Relaxed structures from a DFT study of O on N's site next to a vacancy of Ga in GaN (P63mc)

They can include metastable forms and reference structures, such as a clean host or a free molecule. Learned potentials proposed many of the starting structures, and made any amorphous part.

A periodic cell (Ga149N149O, net moment 2 μB), relaxed in DD-r2SCAN (18.4% exact exchange):
299
Lattice="15.8551 0 0 -7.9275 13.7309 0 0 0 15.4707" pbc="T T T"
Ga -0.001 1.815 0.005
Ga 3.173 1.824 0.004
Ga 6.341 1.836 0
Ga 9.513 1.836 0
Ga 12.681 1.824 0.004
Ga -1.574 4.529 0.038
Ga 1.572 4.529 0.038
Ga 4.753 4.58 0.003
Ga 7.927 4.579 0.001
Ga 11.101 4.58 0.003
Ga 6.346 7.325 0.004
Ga 9.508 7.325 0.003
Ga -3.194 7.353 0.035
Ga 3.193 7.353 0.035
Ga -4.754 10.075 0
Ga -1.602 10.095 0.006
Ga 1.6 10.095 0.006
Ga 4.753 10.075 0
Ga 7.927 10.07 0
Ga -6.342 12.812 0.001
Ga -3.174 12.825 0.002
Ga 3.173 12.825 0.002
Ga 6.341 12.812 0.001
N -0.001 1.825 1.948
N 3.172 1.826 1.947
N 6.341 1.832 1.944
N 9.512 1.832 1.944
N 12.681 1.826 1.947
N 4.755 4.577 1.946
N 7.927 4.578 1.945
N 11.098 4.577 1.946
N 6.342 7.322 1.946
N 9.512 7.322 1.946
N -4.752 10.068 1.943
N -1.577 10.068 1.927
N 1.576 10.068 1.928
N 4.751 10.068 1.943
N 7.927 10.067 1.944
N -6.342 12.812 1.945
N -3.17 12.814 1.945
N -0.001 12.819 1.941
N 3.168 12.814 1.945
N 6.34 12.812 1.945
N -1.588 4.561 1.958
N 1.586 4.561 1.958
N -3.176 7.324 1.955
N -0.001 7.304 2.005
N 3.175 7.324 1.955
Ga -0.001 9.094 2.541
Ga 1.586 0.912 2.581
Ga 4.758 0.913 2.581
Ga 7.927 0.917 2.578
Ga 11.096 0.913 2.581
Ga 14.267 0.912 2.581
Ga -0.001 3.657 2.595
Ga 3.173 3.659 2.587
Ga 6.341 3.662 2.579
Ga 9.512 3.662 2.579
Ga 12.681 3.659 2.587
Ga -1.549 6.42 2.554
Ga 1.548 6.42 2.554
Ga 4.754 6.407 2.585
Ga 7.927 6.408 2.581
Ga 11.1 6.407 2.585
Ga -3.161 9.152 2.581
Ga 3.16 9.152 2.581
Ga 6.339 9.153 2.578
Ga 9.515 9.153 2.578
Ga -4.755 11.899 2.579
Ga -1.58 11.895 2.576
Ga 1.579 11.895 2.576
Ga 4.753 11.899 2.579
Ga 7.927 11.898 2.579
N 1.585 0.913 4.525
N 4.757 0.914 4.524
N 7.927 0.915 4.523
N 11.096 0.914 4.524
N 14.268 0.913 4.525
N -0.001 3.657 4.534
N 3.174 3.656 4.529
N 6.342 3.661 4.523
N 9.511 3.661 4.523
N 12.68 3.656 4.529
N -1.599 6.397 4.53
N 1.598 6.397 4.53
N 4.759 6.407 4.527
N 7.927 6.408 4.524
N 11.094 6.407 4.527
N -3.169 9.155 4.523
N -0.001 9.163 4.519
N 3.168 9.155 4.523
N 6.341 9.154 4.522
N 9.513 9.154 4.522
N -4.757 11.899 4.523
N -1.586 11.9 4.519
N 1.585 11.9 4.519
N 4.755 11.899 4.523
N 7.927 11.899 4.523
Ga -0.001 7.32 5.123
Ga -0.001 1.827 5.159
Ga 3.171 1.828 5.158
Ga 6.342 1.831 5.157
Ga 9.512 1.831 5.157
Ga 12.682 1.828 5.158
Ga -1.589 4.579 5.157
Ga 1.588 4.579 5.157
Ga 4.757 4.576 5.158
Ga 7.927 4.577 5.157
Ga 11.097 4.576 5.158
Ga -3.168 7.319 5.154
Ga 3.166 7.319 5.154
Ga 6.342 7.323 5.157
Ga 9.512 7.324 5.157
Ga -4.755 10.068 5.155
Ga -1.578 10.066 5.152
Ga 1.577 10.066 5.152
Ga 4.753 10.068 5.155
Ga 7.927 10.069 5.156
Ga -6.342 12.813 5.157
Ga -3.17 12.813 5.155
Ga -0.001 12.814 5.153
Ga 3.169 12.813 5.155
Ga 6.341 12.813 5.157
N -0.001 1.827 7.103
N 3.171 1.829 7.103
N 6.342 1.832 7.102
N 9.512 1.832 7.102
N 12.683 1.829 7.103
N -1.587 4.574 7.106
N 1.586 4.574 7.106
N 4.757 4.577 7.102
N 7.927 4.578 7.103
N 11.097 4.577 7.102
N -3.174 7.325 7.104
N -0.001 7.324 7.091
N 3.172 7.325 7.104
N 6.343 7.324 7.102
N 9.511 7.324 7.102
N -4.758 10.07 7.1
N -1.587 10.072 7.102
N 1.585 10.072 7.102
N 4.757 10.07 7.1
N 7.927 10.069 7.101
N -6.343 12.815 7.102
N -3.172 12.816 7.101
N -0.001 12.817 7.099
N 3.17 12.816 7.101
N 6.341 12.815 7.102
Ga 1.585 0.914 7.735
Ga 4.756 0.915 7.734
Ga 7.927 0.916 7.734
Ga 11.097 0.915 7.734
Ga 14.268 0.914 7.735
Ga -0.001 3.659 7.73
Ga 3.171 3.661 7.733
Ga 6.342 3.662 7.735
Ga 9.512 3.662 7.735
Ga 12.682 3.661 7.733
Ga -1.583 6.41 7.725
Ga 1.581 6.41 7.725
Ga 4.757 6.408 7.732
Ga 7.927 6.408 7.735
Ga 11.097 6.408 7.732
Ga -3.172 9.156 7.729
Ga -0.001 9.151 7.725
Ga 3.171 9.156 7.729
Ga 6.341 9.154 7.733
Ga 9.512 9.154 7.733
Ga -4.757 11.9 7.733
Ga -1.586 11.901 7.732
Ga 1.584 11.901 7.732
Ga 4.755 11.9 7.733
Ga 7.927 11.9 7.734
N 1.585 0.915 9.681
N 4.756 0.917 9.68
N 7.927 0.918 9.68
N 11.098 0.917 9.68
N 14.268 0.915 9.681
N -0.001 3.658 9.675
N 3.173 3.662 9.678
N 6.341 3.664 9.681
N 9.512 3.664 9.681
N 12.681 3.662 9.678
N -1.584 6.411 9.68
N 1.583 6.411 9.68
N 4.758 6.408 9.677
N 7.927 6.409 9.68
N 11.096 6.408 9.677
N -3.173 9.158 9.676
N -0.001 9.158 9.68
N 3.172 9.158 9.676
N 6.342 9.155 9.68
N 9.512 9.155 9.68
N -4.757 11.902 9.679
N -1.586 11.904 9.678
N 1.585 11.904 9.678
N 4.756 11.902 9.679
N 7.927 11.9 9.68
Ga -0.001 1.83 10.312
Ga 3.17 1.832 10.312
Ga 6.341 1.833 10.313
Ga 9.512 1.833 10.313
Ga 12.683 1.832 10.312
Ga -1.586 4.573 10.301
Ga 1.584 4.573 10.301
Ga 4.756 4.578 10.313
Ga 7.927 4.578 10.314
Ga 11.098 4.578 10.313
Ga -3.176 7.326 10.299
Ga -0.001 7.329 10.302
Ga 3.174 7.326 10.299
Ga 6.342 7.324 10.312
Ga 9.512 7.324 10.312
Ga -4.759 10.072 10.311
Ga -1.59 10.075 10.304
Ga 1.588 10.075 10.304
Ga 4.757 10.072 10.311
Ga 7.927 10.07 10.313
Ga -6.343 12.816 10.312
Ga -3.173 12.819 10.311
Ga -0.001 12.819 10.312
Ga 3.171 12.819 10.311
Ga 6.341 12.816 10.313
N -1.582 4.576 12.245
N 1.58 4.576 12.245
N -3.174 7.329 12.243
N 3.172 7.329 12.243
N -0.001 1.83 12.259
N 3.169 1.834 12.258
N 6.341 1.835 12.258
N 9.513 1.835 12.258
N 12.685 1.834 12.258
N 4.752 4.581 12.26
N 7.927 4.579 12.259
N 11.101 4.581 12.26
N -0.001 7.344 12.278
N 6.341 7.325 12.258
N 9.513 7.325 12.258
N -4.757 10.071 12.258
N -1.591 10.076 12.255
N 1.589 10.076 12.255
N 4.756 10.071 12.258
N 7.927 10.07 12.258
N -6.343 12.816 12.258
N -3.173 12.82 12.256
N -0.001 12.82 12.258
N 3.172 12.82 12.256
N 6.342 12.816 12.258
Ga -1.583 6.413 12.849
Ga 1.582 6.413 12.849
Ga 1.585 0.915 12.892
Ga 4.755 0.92 12.891
Ga 7.927 0.921 12.891
Ga 11.099 0.92 12.891
Ga 14.269 0.915 12.892
Ga -0.001 3.661 12.888
Ga 3.166 3.664 12.892
Ga 6.34 3.665 12.893
Ga 9.514 3.665 12.893
Ga 12.687 3.664 12.892
Ga 4.754 6.412 12.892
Ga 7.927 6.41 12.891
Ga 11.1 6.412 12.892
Ga -3.173 9.154 12.882
Ga -0.001 9.18 12.859
Ga 3.172 9.154 12.882
Ga 6.341 9.155 12.891
Ga 9.512 9.155 12.891
Ga -4.757 11.903 12.89
Ga -1.588 11.91 12.892
Ga 1.587 11.91 12.892
Ga 4.756 11.903 12.891
Ga 7.927 11.901 12.891
O -0.001 9.398 14.74
N 1.587 0.911 14.837
N 4.757 0.92 14.835
N 7.927 0.923 14.835
N 11.097 0.92 14.835
N 14.267 0.911 14.837
N -0.001 3.647 14.836
N 3.172 3.653 14.838
N 6.34 3.667 14.837
N 9.514 3.667 14.837
N 12.682 3.653 14.838
N -1.79 6.282 14.76
N 1.789 6.282 14.76
N 4.76 6.414 14.838
N 7.927 6.41 14.836
N 11.094 6.414 14.838
N -3.153 9.159 14.829
N 3.152 9.159 14.829
N 6.337 9.156 14.837
N 9.517 9.156 14.837
N -4.755 11.902 14.835
N -1.592 11.918 14.835
N 1.591 11.918 14.835
N 4.754 11.901 14.835
N 7.927 11.899 14.836
Ga -0.001 12.825 15.469

A periodic cell (Ga149N149O, charge -1, net moment 1 μB), relaxed in DD-r2SCAN (18.4% exact exchange):
299
Lattice="15.8551 0 0 -7.9275 13.7309 0 0 0 15.4707" pbc="T T T"
Ga 0.001 1.833 0.001
Ga 3.172 1.831 0.001
Ga 6.344 1.83 0.002
Ga 12.683 1.833 0.002
Ga -1.594 4.571 0.004
Ga 1.579 4.579 0.002
Ga 4.756 4.575 0.004
Ga 7.925 4.575 0
Ga 11.093 4.573 -0.001
Ga -0.018 7.297 0.009
Ga 3.152 7.295 0.038
Ga 6.334 7.33 0.003
Ga 9.507 7.323 0.001
Ga -4.762 10.071 0.002
Ga -1.602 10.082 0.002
Ga 4.777 10.118 0.031
Ga 7.93 10.075 0.003
Ga -6.339 12.818 0.001
Ga 6.34 12.826 0.001
N 0.003 1.833 1.946
N 3.172 1.832 1.946
N 6.34 1.833 1.948
N 9.513 1.832 1.941
N 12.688 1.836 1.949
N -1.587 4.577 1.948
N 1.584 4.581 1.946
N 4.757 4.576 1.948
N 7.926 4.578 1.945
N 11.097 4.577 1.945
N -3.175 7.321 1.944
N -0.008 7.323 1.932
N 6.341 7.324 1.948
N 9.511 7.324 1.946
N -4.756 10.069 1.946
N -1.581 10.059 1.928
N 7.932 10.07 1.947
N -6.339 12.817 1.946
N -3.167 12.812 1.942
N -0.001 12.817 1.942
N 3.18 12.823 1.945
N 6.347 12.819 1.947
N 3.174 7.312 1.958
N 4.768 10.074 1.956
N 1.597 10.051 2.07
Ga 1.592 11.849 2.525
Ga 1.587 0.916 2.579
Ga 4.761 0.912 2.575
Ga 7.931 0.902 2.568
Ga 11.097 0.907 2.57
Ga 14.268 0.917 2.578
Ga -0.001 3.664 2.579
Ga 3.17 3.664 2.579
Ga 6.342 3.658 2.579
Ga 9.511 3.655 2.574
Ga 12.682 3.661 2.58
Ga -1.587 6.412 2.578
Ga 1.58 6.418 2.583
Ga 4.756 6.408 2.586
Ga 7.926 6.407 2.578
Ga 11.096 6.407 2.578
Ga -3.162 9.154 2.574
Ga 0.046 9.177 2.555
Ga 3.142 9.174 2.565
Ga 6.341 9.157 2.583
Ga 9.515 9.155 2.58
Ga -4.751 11.9 2.576
Ga -1.567 11.895 2.567
Ga 4.747 11.906 2.58
Ga 7.927 11.902 2.578
N 1.586 0.916 4.524
N 4.755 0.915 4.522
N 7.925 0.919 4.519
N 11.101 0.921 4.521
N 14.272 0.917 4.524
N 0 3.662 4.525
N 3.17 3.661 4.524
N 6.342 3.661 4.525
N 9.512 3.663 4.521
N 12.683 3.663 4.525
N -1.588 6.404 4.523
N 1.582 6.408 4.527
N 4.76 6.402 4.529
N 7.928 6.407 4.524
N 11.097 6.408 4.524
N -0.02 9.141 4.535
N 3.196 9.14 4.543
N -3.175 9.153 4.52
N 6.35 9.153 4.528
N 9.514 9.153 4.525
N -4.757 11.9 4.522
N -1.587 11.896 4.517
N 1.587 11.917 4.525
N 4.761 11.901 4.528
N 7.93 11.901 4.524
Ga 9.512 1.828 5.149
Ga 1.587 10.071 5.103
Ga 0.008 12.812 5.144
Ga 3.164 12.815 5.147
Ga 0 1.831 5.157
Ga 3.172 1.83 5.156
Ga 6.344 1.828 5.152
Ga 12.682 1.83 5.154
Ga -1.587 4.577 5.156
Ga 1.585 4.579 5.157
Ga 4.757 4.575 5.158
Ga 7.928 4.576 5.156
Ga 11.096 4.576 5.156
Ga -3.171 7.324 5.154
Ga -0.005 7.328 5.159
Ga 3.173 7.326 5.159
Ga 6.342 7.324 5.158
Ga 9.512 7.323 5.157
Ga -4.755 10.069 5.154
Ga -1.582 10.066 5.154
Ga 4.757 10.068 5.158
Ga 7.929 10.07 5.157
Ga -6.341 12.816 5.156
Ga -3.166 12.812 5.151
Ga 6.341 12.816 5.155
N 0 1.831 7.103
N 3.171 1.831 7.102
N 6.34 1.832 7.099
N 9.512 1.832 7.096
N 12.685 1.832 7.1
N -1.587 4.576 7.103
N 1.585 4.575 7.102
N 4.756 4.575 7.104
N 7.927 4.577 7.102
N 11.097 4.577 7.102
N -3.173 7.323 7.101
N -0.003 7.318 7.107
N 3.17 7.318 7.108
N 6.343 7.323 7.103
N 9.512 7.323 7.103
N -4.758 10.069 7.101
N -1.591 10.07 7.103
N 1.584 10.068 7.081
N 4.761 10.071 7.106
N 7.929 10.07 7.103
N -6.342 12.816 7.102
N -3.173 12.816 7.098
N -0.004 12.817 7.096
N 3.174 12.819 7.098
N 6.346 12.818 7.1
Ga 1.585 0.916 7.735
Ga 4.757 0.915 7.733
Ga 7.928 0.913 7.729
Ga 11.097 0.914 7.73
Ga 14.268 0.916 7.734
Ga -0.001 3.662 7.735
Ga 3.171 3.661 7.736
Ga 6.342 3.659 7.735
Ga 9.512 3.659 7.735
Ga 12.682 3.66 7.735
Ga -1.587 6.408 7.736
Ga 1.584 6.407 7.734
Ga 4.756 6.407 7.735
Ga 7.926 6.407 7.737
Ga 11.097 6.407 7.735
Ga -3.171 9.154 7.734
Ga 0.004 9.158 7.722
Ga 3.165 9.159 7.721
Ga 6.342 9.155 7.734
Ga 9.513 9.155 7.736
Ga -4.756 11.901 7.733
Ga -1.585 11.901 7.729
Ga 1.585 11.895 7.716
Ga 4.756 11.903 7.728
Ga 7.927 11.901 7.735
N 1.585 0.916 9.681
N 4.756 0.916 9.678
N 7.927 0.918 9.672
N 11.097 0.918 9.673
N 14.269 0.917 9.679
N -0.002 3.662 9.681
N 3.17 3.662 9.681
N 6.341 3.661 9.68
N 9.511 3.661 9.68
N 12.682 3.661 9.679
N -1.59 6.407 9.681
N 1.582 6.405 9.679
N 4.757 6.407 9.679
N 7.925 6.407 9.682
N 11.096 6.407 9.681
N -3.175 9.153 9.68
N -0.004 9.154 9.674
N 3.167 9.157 9.674
N 6.344 9.153 9.679
N 9.511 9.154 9.681
N -4.758 11.901 9.679
N -1.59 11.9 9.672
N 1.584 11.899 9.665
N 4.76 11.904 9.67
N 7.928 11.901 9.68
Ga -0.002 1.831 10.314
Ga 3.172 1.831 10.314
Ga 6.345 1.828 10.315
Ga 9.512 1.826 10.317
Ga 12.679 1.828 10.315
Ga -1.589 4.576 10.314
Ga 1.584 4.577 10.314
Ga 4.756 4.577 10.315
Ga 7.926 4.575 10.316
Ga 11.096 4.575 10.315
Ga -3.174 7.323 10.316
Ga -0.003 7.324 10.307
Ga 3.169 7.324 10.302
Ga 6.34 7.325 10.316
Ga 9.511 7.323 10.315
Ga -4.758 10.07 10.314
Ga -1.589 10.072 10.306
Ga 1.58 10.076 10.309
Ga 4.756 10.075 10.3
Ga 7.925 10.071 10.315
Ga -6.343 12.816 10.315
Ga -3.17 12.816 10.313
Ga 0.001 12.815 10.307
Ga 3.169 12.815 10.307
Ga 6.339 12.817 10.314
N 3.167 7.323 12.244
N 4.756 10.076 12.241
N -0.009 12.816 12.234
N 3.179 12.815 12.234
N 0 1.833 12.258
N 3.17 1.833 12.259
N 6.341 1.832 12.257
N 9.511 1.827 12.258
N 12.683 1.831 12.256
N -1.588 4.576 12.258
N 1.583 4.578 12.26
N 4.754 4.58 12.26
N 7.925 4.578 12.26
N 11.095 4.576 12.259
N -3.175 7.323 12.26
N -0.004 7.321 12.256
N 6.337 7.327 12.262
N 9.509 7.324 12.26
N -4.76 10.07 12.258
N -1.592 10.071 12.253
N 1.569 10.069 12.262
N 7.924 10.071 12.259
N -6.342 12.817 12.259
N -3.174 12.816 12.257
N 6.345 12.818 12.257
Ga 3.154 9.17 12.848
Ga 1.585 0.917 12.893
Ga 4.759 0.916 12.893
Ga 7.928 0.902 12.904
Ga 11.096 0.901 12.903
Ga 14.266 0.917 12.893
Ga -0.003 3.662 12.893
Ga 3.17 3.663 12.893
Ga 6.34 3.659 12.894
Ga 9.51 3.654 12.895
Ga 12.68 3.657 12.894
Ga -1.591 6.406 12.895
Ga 1.585 6.413 12.884
Ga 4.749 6.413 12.894
Ga 7.922 6.408 12.895
Ga 11.094 6.406 12.894
Ga -3.174 9.155 12.896
Ga -0.008 9.156 12.863
Ga 6.333 9.161 12.895
Ga 9.509 9.155 12.893
Ga -4.756 11.901 12.894
Ga -1.577 11.906 12.886
Ga 1.585 11.912 12.942
Ga 4.748 11.907 12.891
Ga 7.925 11.903 12.895
O -0.226 9.015 14.736
N 1.587 0.918 14.837
N 4.754 0.915 14.837
N 7.907 0.93 14.84
N 11.118 0.938 14.839
N 14.276 0.924 14.837
N -0.002 3.664 14.838
N 3.165 3.666 14.839
N 6.335 3.667 14.838
N 9.508 3.662 14.838
N 12.683 3.666 14.837
N -1.6 6.392 14.837
N 1.57 6.421 14.831
N 4.75 6.405 14.84
N 7.92 6.41 14.839
N 11.091 6.407 14.838
N 3.386 9.035 14.752
N -3.187 9.154 14.838
N 6.347 9.161 14.84
N 9.509 9.154 14.837
N -4.755 11.902 14.838
N -1.579 11.888 14.827
N 4.768 11.916 14.832
N 7.931 11.905 14.839
N 1.596 12.022 14.784
Ga 9.512 1.814 15.461
Ga -3.178 7.323 15.469
Ga -3.158 12.812 15.468
Ga 0.051 12.779 15.461
Ga 3.133 12.792 15.462

A periodic cell (Ga149N149O, charge -2), relaxed in DD-r2SCAN (18.4% exact exchange):
299
Lattice="15.8551 0 0 -7.9275 13.7309 0 0 0 15.4707" pbc="T T T"
Ga 0.001 1.831 0.001
Ga 3.171 1.831 0.001
Ga 6.341 1.834 0.003
Ga 12.685 1.831 0.001
Ga -1.587 4.573 0.002
Ga 1.588 4.589 -0.002
Ga 4.759 4.575 0.003
Ga 11.096 4.573 -0.001
Ga 0.004 7.303 0.003
Ga 9.508 7.324 -0.001
Ga -4.761 10.07 0.002
Ga -1.601 10.084 0.003
Ga 7.928 10.071 0.001
Ga -6.342 12.817 0.001
Ga -3.16 12.812 -0.002
N 0.002 1.833 1.948
N 3.17 1.831 1.947
N 9.513 1.833 1.943
N 12.689 1.837 1.95
N -1.586 4.578 1.949
N 1.584 4.58 1.945
N 7.927 4.577 1.946
N 11.099 4.578 1.946
N -3.174 7.322 1.945
N -0.008 7.326 1.93
N 3.175 7.312 1.946
N 6.343 7.323 1.943
N 9.513 7.324 1.946
N -4.756 10.07 1.949
N -1.587 10.062 1.93
N 4.768 10.072 1.944
N 7.935 10.071 1.95
N -6.339 12.817 1.948
N -3.17 12.813 1.945
N -0.008 12.825 1.946
N 3.179 12.824 1.944
N 6.346 12.818 1.947
N 6.338 1.835 1.951
N 4.757 4.572 1.951
N 1.579 10.066 2.128
Ga 3.138 9.176 2.531
Ga 1.588 11.862 2.531
Ga 1.586 0.916 2.578
Ga 4.759 0.914 2.577
Ga 7.929 0.907 2.57
Ga 11.098 0.905 2.567
Ga 14.268 0.914 2.576
Ga 0.002 3.665 2.577
Ga 3.17 3.666 2.577
Ga 6.341 3.661 2.579
Ga 9.512 3.656 2.573
Ga 12.684 3.661 2.579
Ga -1.582 6.414 2.575
Ga 1.591 6.425 2.569
Ga 4.75 6.414 2.57
Ga 7.922 6.41 2.573
Ga 11.097 6.407 2.577
Ga -3.164 9.155 2.575
Ga 0.037 9.176 2.561
Ga 6.332 9.159 2.567
Ga 9.512 9.155 2.579
Ga -4.753 11.901 2.577
Ga -1.568 11.897 2.569
Ga 4.745 11.894 2.565
Ga 7.925 11.9 2.576
N 1.586 0.916 4.525
N 4.755 0.915 4.524
N 7.924 0.923 4.523
N 11.102 0.924 4.521
N 14.272 0.918 4.524
N 0 3.661 4.525
N 3.17 3.661 4.524
N 6.342 3.662 4.527
N 9.513 3.664 4.522
N 12.684 3.664 4.526
N -1.589 6.403 4.522
N 1.581 6.408 4.521
N 4.76 6.402 4.523
N 7.929 6.407 4.522
N 11.098 6.408 4.525
N -0.03 9.137 4.542
N 3.196 9.139 4.533
N -3.177 9.154 4.522
N 6.351 9.153 4.521
N 9.515 9.153 4.526
N -4.757 11.901 4.525
N -1.588 11.897 4.521
N 1.585 11.93 4.533
N 4.76 11.903 4.522
N 7.93 11.902 4.524
Ga 9.513 1.828 5.15
Ga 3.174 7.33 5.148
Ga 6.34 7.325 5.15
Ga 1.588 10.071 5.08
Ga 4.754 10.066 5.146
Ga 0.007 12.815 5.148
Ga 3.166 12.816 5.146
Ga -0.001 1.831 5.156
Ga 3.171 1.832 5.156
Ga 6.343 1.831 5.154
Ga 12.683 1.83 5.153
Ga -1.586 4.578 5.156
Ga 1.585 4.583 5.153
Ga 4.757 4.579 5.154
Ga 7.928 4.578 5.155
Ga 11.097 4.576 5.156
Ga -3.17 7.324 5.154
Ga -0.003 7.326 5.158
Ga 9.511 7.323 5.156
Ga -4.757 10.069 5.156
Ga -1.585 10.066 5.158
Ga 7.926 10.069 5.153
Ga -6.342 12.815 5.156
Ga -3.167 12.813 5.153
Ga 6.338 12.814 5.151
N 0 1.831 7.103
N 3.17 1.831 7.103
N 6.34 1.832 7.101
N 9.513 1.833 7.097
N 12.685 1.833 7.1
N -1.587 4.577 7.103
N 1.585 4.574 7.1
N 4.756 4.575 7.101
N 7.928 4.577 7.102
N 11.097 4.577 7.103
N -3.173 7.323 7.102
N -0.003 7.317 7.106
N 3.17 7.317 7.1
N 6.343 7.322 7.097
N 9.512 7.323 7.103
N -4.758 10.069 7.103
N -1.592 10.071 7.106
N 1.584 10.069 7.069
N 4.762 10.071 7.098
N 7.929 10.07 7.1
N -6.342 12.816 7.103
N -3.174 12.817 7.1
N -0.006 12.819 7.1
N 3.175 12.82 7.098
N 6.346 12.818 7.098
Ga 1.585 0.916 7.737
Ga 4.757 0.915 7.735
Ga 7.928 0.914 7.732
Ga 11.097 0.913 7.732
Ga 14.268 0.914 7.735
Ga 0 3.663 7.736
Ga 3.171 3.663 7.735
Ga 6.341 3.661 7.736
Ga 9.512 3.659 7.737
Ga 12.683 3.66 7.736
Ga -1.585 6.409 7.738
Ga 1.586 6.408 7.732
Ga 4.755 6.41 7.732
Ga 7.924 6.409 7.737
Ga 11.098 6.408 7.737
Ga -3.17 9.155 7.738
Ga 0.009 9.159 7.719
Ga 3.164 9.159 7.714
Ga 6.339 9.155 7.732
Ga 9.511 9.155 7.736
Ga -4.756 11.9 7.736
Ga -1.585 11.901 7.732
Ga 1.586 11.892 7.714
Ga 4.756 11.9 7.727
Ga 7.926 11.9 7.735
N 1.585 0.916 9.681
N 4.756 0.916 9.679
N 7.927 0.918 9.673
N 11.097 0.919 9.673
N 14.269 0.916 9.679
N -0.001 3.661 9.68
N 3.17 3.662 9.679
N 6.341 3.661 9.68
N 9.512 3.661 9.682
N 12.683 3.661 9.681
N -1.589 6.407 9.682
N 1.583 6.405 9.674
N 4.758 6.407 9.673
N 7.926 6.408 9.682
N 11.097 6.407 9.682
N -3.174 9.152 9.682
N 0 9.154 9.67
N 3.169 9.156 9.661
N 6.344 9.152 9.673
N 9.512 9.154 9.681
N -4.758 11.9 9.68
N -1.59 11.9 9.674
N 1.586 11.898 9.661
N 4.76 11.903 9.665
N 7.928 11.9 9.679
Ga -0.002 1.83 10.317
Ga 3.172 1.832 10.316
Ga 6.346 1.829 10.318
Ga 9.513 1.825 10.32
Ga 12.68 1.827 10.318
Ga -1.587 4.576 10.317
Ga 1.586 4.58 10.316
Ga 4.756 4.582 10.318
Ga 7.926 4.576 10.318
Ga 11.097 4.575 10.318
Ga -3.172 7.323 10.319
Ga 0.002 7.326 10.309
Ga 3.17 7.33 10.309
Ga 6.337 7.326 10.32
Ga 9.51 7.323 10.318
Ga -4.758 10.069 10.317
Ga -1.582 10.07 10.309
Ga 1.59 10.072 10.32
Ga 4.752 10.071 10.309
Ga 7.921 10.068 10.318
Ga -6.344 12.814 10.317
Ga -3.169 12.815 10.316
Ga 0.005 12.812 10.309
Ga 3.17 12.811 10.309
Ga 6.337 12.813 10.316
N 3.166 7.315 12.232
N 4.76 10.078 12.232
N -0.009 12.816 12.232
N 3.18 12.814 12.232
N 0 1.832 12.26
N 3.171 1.831 12.259
N 6.342 1.831 12.258
N 9.513 1.826 12.26
N 12.683 1.83 12.258
N -1.587 4.577 12.26
N 1.584 4.575 12.259
N 4.756 4.578 12.258
N 7.927 4.577 12.261
N 11.097 4.576 12.261
N -3.173 7.323 12.262
N -0.001 7.322 12.255
N 6.337 7.326 12.26
N 9.511 7.323 12.261
N -4.758 10.069 12.26
N -1.588 10.069 12.255
N 1.58 10.067 12.255
N 7.926 10.07 12.258
N -6.342 12.816 12.26
N -3.174 12.815 12.259
N 6.346 12.818 12.256
Ga 1.585 0.916 12.894
Ga 4.76 0.916 12.894
Ga 7.93 0.898 12.907
Ga 11.096 0.894 12.908
Ga 14.266 0.913 12.896
Ga 0 3.663 12.896
Ga 3.173 3.665 12.894
Ga 6.339 3.66 12.897
Ga 9.51 3.653 12.898
Ga 12.682 3.656 12.896
Ga -1.583 6.41 12.898
Ga 1.595 6.417 12.887
Ga 4.742 6.419 12.907
Ga 7.918 6.41 12.898
Ga 11.095 6.406 12.897
Ga -3.168 9.156 12.898
Ga 0.012 9.162 12.866
Ga 3.169 9.159 12.947
Ga 6.322 9.163 12.908
Ga 9.507 9.156 12.896
Ga -4.756 11.9 12.896
Ga -1.573 11.905 12.887
Ga 1.589 11.897 12.947
Ga 4.747 11.895 12.894
Ga 7.923 11.899 12.896
O -0.243 9.014 14.732
N 1.587 0.917 14.838
N 4.752 0.914 14.839
N 7.902 0.94 14.842
N 11.122 0.939 14.842
N 14.277 0.919 14.839
N 0.002 3.662 14.84
N 3.167 3.659 14.839
N 6.339 3.66 14.839
N 9.512 3.662 14.84
N 12.687 3.667 14.839
N -1.593 6.395 14.84
N 1.578 6.415 14.829
N 4.765 6.374 14.842
N 7.927 6.407 14.84
N 11.096 6.407 14.84
N 3.311 9.067 14.778
N -3.186 9.155 14.84
N 6.374 9.163 14.842
N 9.519 9.155 14.839
N -4.755 11.902 14.84
N -1.583 11.891 14.829
N 4.767 11.907 14.831
N 7.935 11.906 14.839
N 1.58 12.065 14.778
Ga 9.514 1.81 15.46
Ga 7.924 4.576 15.469
Ga -3.171 7.324 15.469
Ga 6.324 7.335 15.46
Ga 3.173 7.373 15.463
Ga 4.704 10.058 15.457
Ga 0.043 12.793 15.463
Ga 3.135 12.777 15.457
Ga 6.331 12.81 15.469
